Relaxed structures from a DFT study of the C vacancy at the Si core of the basal 30° Shockley partial in SiC (P63mc)

They can include metastable forms and reference structures, such as a clean host or a free molecule. Learned potentials proposed many of the starting structures, and made any amorphous part.

The defect in the dipole's cell (C447Si448), relaxed in r2SCAN:
895
Lattice="19.1785 -20.1684 -0.681 18.2296 20.1684 0.7312 0 0 12.3107" pbc="T T T"
C 20.73 -0.309 0.025
Si 11.87 0.265 0.047
Si 17.153 0.311 0.037
Si 20.83 -2.197 0.138
C 15.401 -0.33 0.09
Si 27.681 0.53 0.068
C 17.259 -17.961 0.191
Si 20.828 -17.334 0.192
C 20.883 -15.443 0.248
C 20.903 -5.351 0.241
Si 19.111 -4.728 0.23
C 19.062 -2.832 0.161
C 24.45 -2.793 0.183
Si 15.496 -2.219 0.195
Si 26.232 -2.133 0.197
C 15.546 -15.441 0.295
Si 19.109 -14.81 0.262
C 19.139 -12.915 0.293
C 24.5 -12.928 0.31
Si 15.581 -12.292 0.333
Si 20.923 -12.29 0.291
C 15.591 -10.406 0.33
C 20.932 -10.398 0.301
Si 17.368 -9.773 0.304
Si 22.714 -9.762 0.319
C 17.363 -7.88 0.285
C 22.709 -7.86 0.311
Si 15.584 -7.261 0.301
Si 20.921 -7.243 0.281
C 15.565 -5.375 0.274
C 26.287 -5.299 0.345
Si 13.784 -4.755 0.314
Si 24.482 -4.691 0.27
C 13.746 -2.862 0.277
Si 10.25 -2.317 0.337
C 13.802 -12.912 0.377
C 10.256 -10.389 0.435
C 26.287 -10.405 0.376
Si 12.036 -9.774 0.383
Si 28.071 -9.773 0.439
C 12.033 -7.892 0.361
Si 10.253 -7.284 0.422
Si 26.289 -7.213 0.38
C 10.25 -5.412 0.423
C 28.068 -7.862 0.458
Si 8.479 -4.783 0.496
Si 29.908 -4.749 0.485
C 8.486 -2.905 0.534
C 29.981 -2.895 0.479
C 31.687 -5.376 0.569
Si 4.994 -2.221 0.646
Si 31.778 -2.235 0.634
Si 8.664 0.248 0.589
C 3.216 -2.844 0.659
C 5.068 -0.327 0.744
C 31.875 -0.345 0.802
Si 3.317 0.312 0.771
Si 35.402 0.316 0.828
Si 30.065 0.086 0.935
C 3.419 2.202 0.869
Si 7.047 2.787 0.934
C 8.845 2.114 0.986
Si 33.728 2.838 0.969
C 7.088 4.684 0.992
Si 5.3 5.337 0.961
Si 7.11 7.859 1.034
C 30.167 2.119 1.109
Si 10.698 5.295 1.118
Si 32.009 5.362 1.091
C 10.69 7.209 1.117
Si 28.483 2.956 1.195
C 28.492 4.818 1.19
C 26.709 7.298 1.246
Si 12.473 7.85 1.2
Si 28.487 7.906 1.186
C 12.465 9.749 1.206
Si 24.925 10.403 1.233
C 24.928 12.284 1.226
Si 12.48 12.907 1.23
C 25.005 2.262 1.348
C 12.498 4.682 1.256
C 23.183 4.756 1.337
Si 16.079 5.348 1.328
Si 26.71 5.419 1.263
C 16.053 7.244 1.281
C 21.384 7.266 1.314
Si 17.829 7.875 1.304
Si 23.153 7.9 1.291
C 17.818 9.764 1.29
C 23.148 9.779 1.269
Si 14.251 10.383 1.253
Si 19.596 10.399 1.292
C 14.259 12.28 1.269
C 19.603 12.293 1.297
Si 17.827 12.913 1.301
Si 23.157 12.911 1.27
C 17.851 14.803 1.329
C 23.172 14.794 1.298
Si 16.079 15.434 1.322
Si 21.408 15.432 1.331
C 14.343 2.189 1.424
C 19.712 2.216 1.438
Si 12.525 2.785 1.354
Si 17.922 2.836 1.433
Si 23.229 2.868 1.392
C 17.868 4.725 1.362
Si 21.406 5.374 1.351
C 16.127 17.33 1.382
Si 17.916 17.962 1.405
Si 19.819 0.321 1.545
Si 25.13 0.371 1.498
C 17.988 19.857 1.488
C 18.069 -0.321 1.58
C 23.387 -0.29 1.555
Si 14.456 0.298 1.602
C 19.922 -17.96 1.716
Si 18.157 -17.33 1.737
C 16.4 -2.846 1.734
C 21.747 -2.817 1.697
Si 18.158 -2.209 1.688
Si 23.523 -2.176 1.693
C 12.666 -0.352 1.695
C 18.21 -15.44 1.795
Si 16.44 -14.808 1.831
Si 21.789 -14.816 1.795
C 21.817 -12.916 1.827
Si 18.249 -12.291 1.838
Si 23.605 -12.294 1.847
C 18.259 -10.402 1.841
Si 20.039 -9.767 1.837
C 14.696 -7.881 1.85
C 20.033 -7.871 1.822
Si 18.25 -7.252 1.816
C 18.23 -5.364 1.781
C 23.59 -5.329 1.812
Si 16.445 -4.739 1.794
Si 21.791 -4.714 1.773
C 27.241 -2.69 1.782
Si 12.831 -2.234 1.808
C 16.468 -12.915 1.862
Si 12.922 -12.275 1.926
C 12.927 -10.397 1.914
C 23.61 -10.396 1.864
Si 14.702 -9.772 1.872
Si 25.394 -9.76 1.905
C 25.391 -7.846 1.908
Si 12.914 -7.265 1.887
Si 23.601 -7.227 1.854
C 12.896 -5.379 1.869
Si 11.115 -4.757 1.945
Si 27.21 -4.643 1.879
Si 29.138 -2.113 1.936
Si 9.364 -9.771 1.982
C 9.362 -7.896 1.966
Si 7.589 -7.274 2.025
Si 28.967 -7.228 2.013
C 7.597 -5.398 2.046
C 28.981 -5.322 2.011
C 11.069 -2.831 1.951
Si 5.837 -4.748 2.103
Si 32.578 -4.728 2.136
Si 7.663 -2.258 2.115
C 5.874 -2.855 2.159
C 32.622 -2.833 2.2
Si 2.342 -2.208 2.208
Si 34.418 -2.203 2.245
C 7.823 -0.366 2.193
C 2.41 -0.313 2.287
Si 0.655 0.318 2.308
Si 6.021 0.287 2.273
C 34.484 -0.307 2.355
Si 32.712 0.327 2.371
C 6.121 2.175 2.441
Si 4.339 2.819 2.425
C 32.828 2.215 2.501
C 4.391 4.713 2.484
Si 27.846 0.583 2.596
Si 9.78 2.726 2.617
Si 31.072 2.842 2.601
C 9.791 4.644 2.622
C 31.114 4.741 2.634
Si 7.999 5.308 2.555
C 8.007 7.22 2.579
Si 9.792 7.847 2.646
Si 29.366 5.425 2.716
C 29.374 7.301 2.718
C 9.787 9.753 2.669
Si 11.57 10.389 2.735
C 27.601 2.422 2.751
C 25.819 4.807 2.821
Si 13.397 5.327 2.797
C 13.376 7.229 2.755
C 24.039 7.29 2.83
Si 15.155 7.864 2.808
Si 20.493 7.886 2.849
Si 25.815 7.91 2.788
C 15.144 9.757 2.801
C 20.485 9.772 2.831
C 25.814 9.783 2.765
Si 16.925 10.393 2.825
Si 22.261 10.405 2.812
C 11.57 12.296 2.755
C 16.931 12.29 2.835
C 22.267 12.293 2.812
Si 15.152 12.913 2.818
Si 20.494 12.916 2.836
C 15.176 14.804 2.845
C 11.607 2.135 2.896
C 22.361 2.232 2.948
Si 25.844 2.935 2.858
C 15.193 4.712 2.868
C 20.529 4.737 2.902
Si 18.747 5.361 2.894
Si 24.05 5.406 2.859
C 18.722 7.255 2.851
C 20.514 14.803 2.864
Si 18.746 15.436 2.878
C 18.789 17.33 2.934
C 26.137 -0.222 3.048
C 17.042 2.205 2.981
Si 15.242 2.823 2.952
Si 20.581 2.849 2.964
C 15.409 -0.334 3.134
C 20.714 -0.31 3.101
Si 17.157 0.31 3.093
Si 22.464 0.338 3.063
C 19.06 -2.832 3.241
Si 20.826 -2.197 3.215
C 17.257 -17.956 3.266
Si 20.829 -17.333 3.267
C 20.883 -15.442 3.325
Si 19.108 -14.81 3.338
C 15.566 -5.375 3.348
C 20.902 -5.351 3.318
Si 19.11 -4.728 3.308
Si 24.493 -4.68 3.345
C 13.746 -2.866 3.334
C 24.479 -2.775 3.255
Si 15.497 -2.222 3.26
Si 26.281 -2.101 3.276
Si 11.794 0.254 3.296
C 15.545 -15.434 3.371
C 19.138 -12.914 3.371
C 24.498 -12.924 3.387
Si 15.582 -12.289 3.409
Si 20.923 -12.29 3.368
C 15.592 -10.404 3.405
C 20.932 -10.398 3.378
Si 17.369 -9.772 3.381
Si 22.714 -9.762 3.396
C 12.034 -7.891 3.438
C 17.364 -7.879 3.361
C 22.708 -7.86 3.388
Si 15.584 -7.261 3.378
Si 20.921 -7.243 3.358
C 26.295 -5.289 3.414
Si 13.785 -4.758 3.386
C 13.802 -12.903 3.454
C 10.256 -10.384 3.514
C 26.288 -10.403 3.453
Si 12.037 -9.772 3.46
Si 28.071 -9.768 3.516
C 28.069 -7.854 3.535
Si 10.253 -7.285 3.49
Si 26.29 -7.206 3.453
C 10.248 -5.414 3.494
C 31.656 -5.334 3.648
Si 8.476 -4.789 3.585
Si 29.876 -4.663 3.572
C 8.474 -2.915 3.645
C 29.902 -2.721 3.606
Si 10.23 -2.316 3.598
C 3.216 -2.843 3.73
Si 4.996 -2.22 3.715
Si 31.707 -2.156 3.726
C 5.077 -0.326 3.788
Si 3.321 0.312 3.828
Si 8.592 0.262 3.839
C 31.705 -0.255 3.864
Si 35.397 0.323 3.898
C 3.421 2.202 3.943
Si 29.897 0.481 4.045
Si 7.033 2.802 4.019
Si 33.726 2.846 4.041
Si 5.297 5.343 4.039
C 8.81 2.138 4.083
C 7.08 4.695 4.071
Si 7.11 7.86 4.112
C 10.218 -0.506 4.159
C 30.18 2.32 4.174
Si 10.7 5.295 4.192
Si 32.011 5.375 4.164
C 10.691 7.21 4.193
Si 28.453 2.993 4.272
C 12.504 4.687 4.328
C 28.474 4.847 4.277
Si 26.7 5.438 4.34
C 26.703 7.311 4.324
Si 12.473 7.851 4.277
Si 28.484 7.914 4.265
C 12.464 9.752 4.284
C 23.149 9.781 4.348
Si 14.246 10.392 4.331
Si 24.926 10.405 4.311
C 14.247 12.296 4.347
C 24.928 12.286 4.303
Si 12.464 12.931 4.307
Si 23.157 12.912 4.346
C 24.996 2.269 4.419
Si 12.539 2.795 4.425
C 17.866 4.724 4.441
C 23.18 4.759 4.414
Si 16.078 5.347 4.407
Si 21.404 5.376 4.429
C 16.053 7.244 4.359
C 21.383 7.268 4.392
Si 17.828 7.876 4.382
Si 23.152 7.902 4.369
C 17.818 9.765 4.367
Si 19.596 10.4 4.37
C 19.602 12.294 4.375
Si 17.825 12.916 4.379
C 17.849 14.806 4.406
C 23.172 14.795 4.371
Si 16.076 15.44 4.399
Si 21.408 15.433 4.406
Si 25.132 0.378 4.531
C 14.36 2.19 4.497
C 19.709 2.216 4.517
Si 17.919 2.835 4.511
Si 23.224 2.871 4.466
C 16.123 17.335 4.457
Si 17.912 17.965 4.481
C 23.38 -0.286 4.601
Si 19.807 0.32 4.622
C 17.983 19.86 4.564
C 18.05 -0.32 4.66
Si 14.541 0.297 4.665
C 19.924 -17.96 4.792
Si 18.157 -17.33 4.813
Si 21.792 -4.714 4.847
C 16.389 -2.842 4.812
C 21.747 -2.817 4.769
Si 18.15 -2.209 4.766
Si 23.523 -2.171 4.759
C 12.85 -0.367 4.752
C 18.209 -15.44 4.873
Si 16.439 -14.806 4.91
Si 21.785 -14.811 4.874
C 16.466 -12.912 4.941
C 21.815 -12.914 4.905
Si 18.249 -12.29 4.916
Si 23.605 -12.294 4.925
C 18.259 -10.402 4.919
C 23.61 -10.395 4.941
Si 20.038 -9.768 4.914
C 14.707 -7.892 4.928
C 20.031 -7.871 4.899
Si 18.248 -7.252 4.894
Si 23.601 -7.227 4.927
C 12.93 -5.418 4.947
C 18.226 -5.363 4.858
C 23.591 -5.33 4.883
Si 16.44 -4.737 4.872
C 27.2 -2.722 4.889
Si 12.877 -2.261 4.883
Si 12.924 -12.27 5.006
C 12.929 -10.393 4.993
Si 14.708 -9.776 4.95
Si 25.394 -9.758 4.981
C 9.365 -7.887 5.046
C 25.391 -7.844 4.982
Si 12.931 -7.285 4.965
Si 11.155 -4.836 5.02
Si 27.191 -4.649 4.966
C 11.169 -3.007 5.021
Si 9.365 -9.767 5.062
Si 7.588 -7.275 5.105
Si 28.967 -7.216 5.087
C 7.589 -5.403 5.126
C 28.976 -5.302 5.091
Si 5.827 -4.754 5.181
Si 32.571 -4.709 5.205
C 5.841 -2.868 5.239
Si 7.601 -2.25 5.197
Si 29.01 -2.119 5.186
C 32.612 -2.806 5.258
Si 2.348 -2.208 5.284
Si 34.412 -2.195 5.314
C 7.612 -0.357 5.293
C 2.427 -0.312 5.362
C 34.472 -0.298 5.407
Si 0.661 0.318 5.381
Si 5.925 0.303 5.364
Si 32.702 0.349 5.434
C 6.097 2.189 5.521
Si 4.328 2.832 5.505
C 29.129 -0.249 5.581
C 32.826 2.231 5.576
C 4.384 4.721 5.562
Si 8.001 5.309 5.631
Si 9.799 2.739 5.684
Si 31.086 2.896 5.683
C 9.796 4.652 5.698
C 31.122 4.775 5.722
C 8.008 7.221 5.656
Si 9.793 7.848 5.723
C 9.788 9.754 5.745
C 27.582 2.39 5.813
Si 29.368 5.442 5.793
C 13.375 7.227 5.833
C 29.375 7.312 5.797
C 25.814 9.787 5.845
Si 11.569 10.394 5.811
C 11.568 12.303 5.832
C 10.244 -0.514 5.9
Si 25.83 2.941 5.929
C 15.191 4.711 5.949
C 25.816 4.81 5.899
Si 13.395 5.324 5.878
Si 24.047 5.408 5.938
C 18.722 7.255 5.928
C 24.039 7.291 5.908
Si 15.154 7.865 5.884
Si 20.494 7.886 5.928
Si 25.814 7.914 5.867
C 15.143 9.759 5.877
C 20.486 9.773 5.908
Si 16.924 10.395 5.902
Si 22.262 10.406 5.891
C 16.928 12.293 5.912
C 22.267 12.295 5.889
Si 15.148 12.919 5.895
Si 20.494 12.917 5.914
C 15.169 14.813 5.92
C 20.515 14.804 5.941
C 11.638 2.153 5.955
C 22.364 2.232 6.026
Si 15.239 2.822 6.033
Si 20.582 2.848 6.041
C 20.53 4.737 5.98
Si 18.748 5.361 5.972
Si 18.746 15.438 5.954
C 18.792 17.333 6.009
C 25.942 -0.28 6.085
Si 22.468 0.337 6.13
C 17.04 2.205 6.063
C 15.402 -0.33 6.245
C 20.718 -0.311 6.174
Si 11.87 0.265 6.202
Si 17.153 0.311 6.192
Si 27.569 0.571 6.19
C 17.256 -17.957 6.342
Si 20.827 -17.333 6.346
C 19.06 -2.833 6.315
C 24.437 -2.799 6.339
Si 20.827 -2.199 6.289
C 20.882 -15.443 6.402
Si 19.107 -14.81 6.417
C 19.138 -12.914 6.449
Si 20.923 -12.29 6.446
C 17.364 -7.879 6.441
Si 20.921 -7.243 6.435
C 15.565 -5.375 6.429
C 20.902 -5.352 6.394
Si 19.11 -4.728 6.384
Si 24.477 -4.695 6.425
C 13.746 -2.862 6.433
Si 15.497 -2.219 6.351
Si 26.211 -2.134 6.351
C 15.545 -15.435 6.451
C 13.804 -12.898 6.538
C 24.5 -12.927 6.465
Si 15.583 -12.287 6.491
C 15.593 -10.403 6.486
C 20.932 -10.398 6.456
C 26.288 -10.403 6.53
Si 12.037 -9.773 6.541
Si 17.369 -9.772 6.46
Si 22.714 -9.762 6.473
C 12.034 -7.891 6.517
C 22.709 -7.86 6.464
Si 15.584 -7.261 6.457
Si 26.286 -7.211 6.532
C 26.283 -5.299 6.497
Si 13.784 -4.755 6.469
Si 10.25 -2.317 6.493
C 10.256 -10.386 6.594
Si 28.071 -9.768 6.591
C 28.068 -7.853 6.609
Si 10.253 -7.284 6.578
C 10.25 -5.412 6.579
C 31.671 -5.346 6.724
Si 8.479 -4.783 6.652
Si 29.893 -4.693 6.665
C 8.486 -2.905 6.69
C 29.934 -2.796 6.711
Si 8.665 0.248 6.745
C 3.216 -2.843 6.812
Si 4.995 -2.22 6.8
Si 31.743 -2.185 6.814
C 5.067 -0.326 6.899
Si 3.317 0.313 6.925
C 31.863 -0.292 6.976
Si 35.392 0.322 6.97
C 3.418 2.203 7.023
Si 30.133 0.351 7.085
C 8.845 2.115 7.142
Si 7.047 2.787 7.089
Si 33.727 2.845 7.121
C 7.088 4.684 7.147
Si 5.3 5.338 7.116
C 30.195 2.25 7.213
Si 7.111 7.86 7.189
Si 28.475 2.98 7.332
C 28.486 4.835 7.344
Si 10.698 5.295 7.273
Si 32.014 5.382 7.25
C 10.69 7.21 7.272
Si 28.485 7.911 7.346
C 12.498 4.682 7.411
Si 26.707 5.428 7.416
C 16.053 7.245 7.436
C 26.706 7.305 7.4
Si 12.473 7.852 7.354
Si 23.153 7.901 7.448
C 12.464 9.753 7.36
C 17.818 9.766 7.444
C 23.149 9.78 7.426
Si 14.248 10.39 7.408
Si 19.596 10.4 7.447
Si 24.925 10.404 7.391
C 14.252 12.292 7.424
C 24.928 12.284 7.383
Si 12.472 12.926 7.385
Si 23.157 12.911 7.426
C 24.999 2.256 7.5
Si 12.526 2.785 7.509
Si 23.225 2.867 7.547
C 17.868 4.725 7.518
C 23.182 4.756 7.492
Si 16.079 5.348 7.484
Si 21.405 5.374 7.507
C 21.384 7.266 7.47
Si 17.829 7.876 7.459
C 19.601 12.294 7.451
Si 17.825 12.917 7.456
C 17.848 14.807 7.482
C 23.172 14.794 7.454
Si 16.075 15.441 7.474
Si 21.408 15.433 7.486
C 16.12 17.339 7.527
Si 25.076 0.355 7.628
C 14.344 2.189 7.58
C 19.713 2.215 7.595
Si 17.923 2.836 7.589
Si 17.911 17.965 7.554
C 17.98 19.86 7.633
C 18.07 -0.322 7.737
C 23.348 -0.297 7.702
Si 19.819 0.32 7.701
Si 18.158 -2.21 7.844
Si 23.506 -2.182 7.846
Si 14.457 0.298 7.758
C 19.921 -17.96 7.87
Si 18.156 -17.331 7.892
C 18.23 -5.364 7.936
Si 16.445 -4.739 7.95
Si 21.786 -4.718 7.927
C 16.4 -2.846 7.889
C 21.735 -2.823 7.851
C 12.667 -0.352 7.851
C 18.208 -15.442 7.951
Si 16.439 -14.81 7.99
Si 21.788 -14.816 7.951
C 16.467 -12.916 8.02
C 21.816 -12.917 7.982
Si 18.249 -12.292 7.994
Si 23.604 -12.295 8.002
C 18.259 -10.403 7.997
C 23.609 -10.397 8.018
Si 14.702 -9.773 8.029
Si 20.039 -9.768 7.992
C 14.695 -7.881 8.006
C 20.033 -7.871 7.977
Si 12.914 -7.266 8.043
Si 18.25 -7.253 7.972
Si 23.599 -7.231 8.008
C 12.896 -5.379 8.025
C 23.585 -5.335 7.966
Si 27.191 -4.657 8.041
C 27.205 -2.722 7.959
Si 12.831 -2.234 7.964
Si 12.921 -12.278 8.088
C 12.927 -10.4 8.073
Si 9.363 -9.772 8.14
Si 25.393 -9.762 8.059
C 9.361 -7.896 8.123
C 25.389 -7.85 8.061
Si 11.115 -4.757 8.101
C 11.069 -2.831 8.107
Si 7.588 -7.274 8.181
Si 28.965 -7.229 8.166
C 7.597 -5.398 8.201
C 28.975 -5.324 8.172
Si 5.837 -4.748 8.258
Si 32.58 -4.725 8.288
C 5.873 -2.854 8.315
C 32.629 -2.828 8.347
Si 7.663 -2.258 8.271
Si 29.05 -2.162 8.261
C 7.823 -0.366 8.348
Si 2.342 -2.208 8.36
Si 34.427 -2.203 8.398
C 2.409 -0.313 8.439
Si 6.02 0.287 8.428
C 34.512 -0.308 8.504
Si 0.653 0.318 8.458
Si 32.756 0.326 8.542
Si 27.636 0.554 8.538
C 29.27 -0.3 8.613
C 6.121 2.175 8.596
Si 4.338 2.819 8.58
C 4.39 4.712 8.639
C 32.838 2.215 8.658
Si 7.999 5.308 8.71
C 8.007 7.22 8.733
Si 9.78 2.726 8.772
Si 31.087 2.857 8.752
C 9.79 4.644 8.776
C 31.119 4.746 8.795
Si 9.792 7.847 8.8
C 9.787 9.752 8.821
C 27.621 2.371 8.899
Si 29.365 5.416 8.877
C 13.376 7.229 8.909
C 29.374 7.295 8.876
Si 25.817 7.906 8.946
C 25.814 9.78 8.923
Si 11.569 10.39 8.888
C 11.57 12.297 8.908
Si 25.855 2.923 9.008
C 15.193 4.712 9.023
C 25.827 4.795 8.974
Si 13.397 5.327 8.952
Si 18.748 5.36 9.05
Si 24.055 5.4 9.015
C 18.722 7.255 9.006
C 24.043 7.285 8.985
Si 15.155 7.864 8.961
Si 20.494 7.885 9.005
C 15.144 9.757 8.954
C 20.486 9.771 8.986
Si 16.925 10.394 8.979
Si 22.261 10.405 8.969
C 16.931 12.29 8.99
C 22.266 12.293 8.967
Si 15.152 12.914 8.973
Si 20.494 12.916 8.991
C 15.177 14.807 8.998
C 20.514 14.803 9.018
Si 18.746 15.437 9.031
C 11.607 2.135 9.051
C 17.043 2.205 9.137
C 22.365 2.23 9.107
Si 15.243 2.823 9.108
Si 20.583 2.847 9.121
C 20.53 4.736 9.058
C 18.79 17.331 9.084
C 26.063 -0.248 9.182
Si 22.465 0.336 9.226
C 15.411 -0.334 9.29
C 20.716 -0.311 9.264
Si 17.158 0.31 9.25
C 17.261 -17.961 9.423
Si 20.828 -17.335 9.422
C 19.058 -2.833 9.397
C 24.452 -2.79 9.414
Si 15.497 -2.223 9.416
Si 20.824 -2.199 9.373
Si 26.24 -2.125 9.432
C 15.545 -15.443 9.531
C 20.883 -15.444 9.48
Si 19.108 -14.812 9.494
C 19.138 -12.916 9.527
C 24.497 -12.925 9.543
Si 20.923 -12.291 9.523
C 20.931 -10.399 9.534
Si 17.368 -9.774 9.537
C 17.363 -7.88 9.517
C 22.708 -7.862 9.544
Si 15.584 -7.262 9.534
Si 20.921 -7.244 9.515
C 15.566 -5.376 9.504
C 20.901 -5.353 9.475
Si 13.786 -4.758 9.542
Si 19.109 -4.728 9.464
Si 24.482 -4.692 9.502
C 13.747 -2.867 9.49
Si 11.794 0.254 9.451
C 13.801 -12.918 9.617
Si 15.58 -12.295 9.567
C 15.59 -10.408 9.561
C 26.286 -10.407 9.608
Si 12.036 -9.775 9.616
Si 22.714 -9.764 9.552
C 12.033 -7.892 9.594
Si 10.253 -7.285 9.646
Si 26.286 -7.218 9.608
C 10.248 -5.414 9.65
C 26.283 -5.307 9.571
C 10.256 -10.39 9.671
Si 28.07 -9.775 9.669
C 28.066 -7.867 9.685
Si 8.476 -4.789 9.74
Si 29.895 -4.719 9.743
C 31.675 -5.362 9.802
C 8.474 -2.915 9.8
C 29.939 -2.827 9.788
Si 10.23 -2.316 9.753
C 3.215 -2.843 9.884
Si 4.995 -2.22 9.87
Si 31.75 -2.202 9.896
C 5.075 -0.326 9.942
Si 3.32 0.312 9.982
Si 8.592 0.262 9.994
C 31.859 -0.309 10.066
Si 35.416 0.317 10.058
C 3.421 2.201 10.098
Si 30.105 0.331 10.156
C 8.81 2.138 10.238
Si 7.033 2.802 10.174
Si 33.729 2.836 10.204
C 7.08 4.694 10.226
Si 5.296 5.342 10.194
C 10.218 -0.506 10.315
C 30.201 2.217 10.295
Si 10.7 5.295 10.347
Si 32.008 5.353 10.332
C 10.69 7.209 10.348
Si 7.109 7.858 10.267
Si 28.478 2.913 10.426
C 28.483 4.792 10.428
Si 12.473 7.849 10.431
Si 28.486 7.905 10.422
C 12.465 9.749 10.438
C 12.504 4.687 10.482
Si 26.713 5.413 10.495
C 16.053 7.243 10.513
C 21.385 7.266 10.547
C 26.709 7.294 10.478
Si 17.828 7.874 10.537
Si 23.155 7.898 10.525
C 17.818 9.764 10.521
C 23.149 9.778 10.503
Si 14.25 10.385 10.486
Si 19.596 10.399 10.525
Si 24.926 10.402 10.467
C 14.255 12.285 10.502
C 19.604 12.292 10.529
C 24.928 12.284 10.459
Si 12.474 12.914 10.462
Si 17.828 12.913 10.534
Si 23.157 12.911 10.501
C 23.172 14.794 10.526
C 25.012 2.266 10.577
Si 12.538 2.795 10.58
Si 23.234 2.867 10.623
C 17.867 4.724 10.596
C 23.186 4.755 10.569
Si 16.078 5.346 10.561
Si 21.408 5.374 10.585
C 17.853 14.803 10.56
Si 16.083 15.434 10.553
Si 21.407 15.433 10.561
C 16.136 17.329 10.607
Si 17.921 17.962 10.634
Si 25.153 0.379 10.703
C 14.36 2.19 10.652
C 19.71 2.215 10.674
Si 17.92 2.834 10.667
C 17.996 19.857 10.718
C 18.053 -0.32 10.818
C 23.399 -0.287 10.773
Si 14.541 0.297 10.82
Si 19.811 0.32 10.783
C 19.926 -17.962 10.949
C 21.745 -2.818 10.928
Si 18.151 -2.209 10.923
Si 23.52 -2.175 10.921
C 12.85 -0.367 10.907
Si 18.159 -17.334 10.972
C 18.21 -15.443 11.029
Si 21.785 -14.812 11.029
C 18.226 -5.363 11.015
C 23.589 -5.334 11.043
Si 16.44 -4.737 11.028
Si 21.791 -4.715 11.005
C 16.39 -2.842 10.969
C 27.194 -2.747 11.034
Si 12.877 -2.261 11.038
Si 16.44 -14.811 11.067
C 16.468 -12.916 11.096
C 21.815 -12.915 11.06
Si 18.249 -12.292 11.071
Si 23.604 -12.295 11.081
C 12.927 -10.399 11.148
C 18.258 -10.403 11.075
C 23.61 -10.397 11.097
Si 14.706 -9.779 11.106
Si 20.038 -9.768 11.07
Si 25.394 -9.761 11.138
C 14.706 -7.895 11.083
C 20.031 -7.871 11.056
C 25.391 -7.848 11.141
Si 12.931 -7.286 11.12
Si 18.248 -7.253 11.05
Si 23.601 -7.23 11.085
C 12.93 -5.418 11.102
Si 27.187 -4.672 11.116
Si 12.921 -12.279 11.161
Si 9.365 -9.769 11.217
C 9.364 -7.889 11.201
Si 28.963 -7.243 11.24
C 28.969 -5.35 11.242
Si 11.155 -4.836 11.175
C 11.169 -3.007 11.176
Si 7.587 -7.276 11.26
C 7.589 -5.403 11.281
Si 5.827 -4.754 11.337
Si 29.024 -2.197 11.306
Si 32.59 -4.742 11.362
C 5.841 -2.868 11.394
C 32.657 -2.851 11.412
Si 7.6 -2.25 11.352
Si 2.35 -2.209 11.441
C 7.611 -0.357 11.448
Si 34.44 -2.21 11.471
C 2.429 -0.313 11.519
Si 0.664 0.316 11.541
Si 5.924 0.303 11.519
C 29.155 -0.324 11.619
C 34.523 -0.316 11.579
Si 32.764 0.31 11.61
C 6.096 2.188 11.676
C 32.839 2.198 11.741
Si 4.328 2.831 11.66
C 4.384 4.72 11.717
Si 9.799 2.739 11.84
Si 31.076 2.794 11.849
Si 8.001 5.308 11.787
C 8.007 7.22 11.812
C 9.796 4.651 11.853
C 31.112 4.708 11.885
Si 29.368 5.409 11.946
C 29.376 7.289 11.949
Si 9.792 7.845 11.878
C 9.786 9.75 11.901
C 27.606 2.343 11.99
Si 13.394 5.324 12.033
C 13.375 7.226 11.989
Si 15.155 7.862 12.04
Si 25.819 7.905 12.021
C 15.145 9.754 12.032
C 25.816 9.781 11.999
Si 11.57 10.385 11.966
Si 22.262 10.405 12.045
C 11.571 12.29 11.987
C 22.268 12.294 12.044
C 10.244 -0.514 12.054
C 11.638 2.153 12.11
Si 25.851 2.921 12.091
C 15.191 4.711 12.104
C 20.531 4.736 12.134
C 25.828 4.793 12.055
Si 18.749 5.36 12.127
Si 24.055 5.399 12.093
C 18.722 7.254 12.083
C 24.044 7.284 12.063
Si 20.494 7.885 12.082
C 20.486 9.771 12.063
Si 16.927 10.391 12.057
C 16.935 12.286 12.067
Si 15.157 12.907 12.051
Si 20.495 12.916 12.069
C 15.185 14.797 12.075
C 20.517 14.803 12.097
Si 18.748 15.436 12.11
C 17.039 2.205 12.218
C 22.37 2.231 12.181
Si 15.239 2.822 12.188
Si 20.586 2.847 12.197
C 18.794 17.331 12.166
C 26.019 -0.262 12.28
Si 22.486 0.338 12.295
